Relaxed crystal structures

RuP3 (Im-3), relaxed in r2SCANh:
{"group": "Im-3", "cell": {"a": 8.002}, "sites": [["Ru", "8c", 0.25, 0.25, 0.25], ["P", "24g", 0, 0.3572, 0.1388]]}

RuP4 (C2/c), relaxed in r2SCAN:
{"group": "C2/c", "cell": {"a": 6.649, "b": 6.648, "c": 28.065, "beta": 89.98}, "sites": [["Ru", "4a", 0, 0, 0], ["Ru", "4e", 0, 0.3755, 0.25], ["Ru", "8f", 0.6885, 0.1871, 0.125], ["P", "8f", 0.9226, 0.2317, 0.0622], ["P", "8f", 0.9575, 0.7646, 0.0628], ["P", "8f", 0.3541, 0.0034, 0.0221], ["P", "8f", 0.6869, 0.8332, 0.1028], ["P", "8f", 0.4565, 0.1104, 0.1873], ["P", "8f", 0.9235, 0.1436, 0.1877], ["P", "8f", 0.6867, 0.5412, 0.1471], ["P", "8f", 0.8541, 0.8738, 0.2279]]}
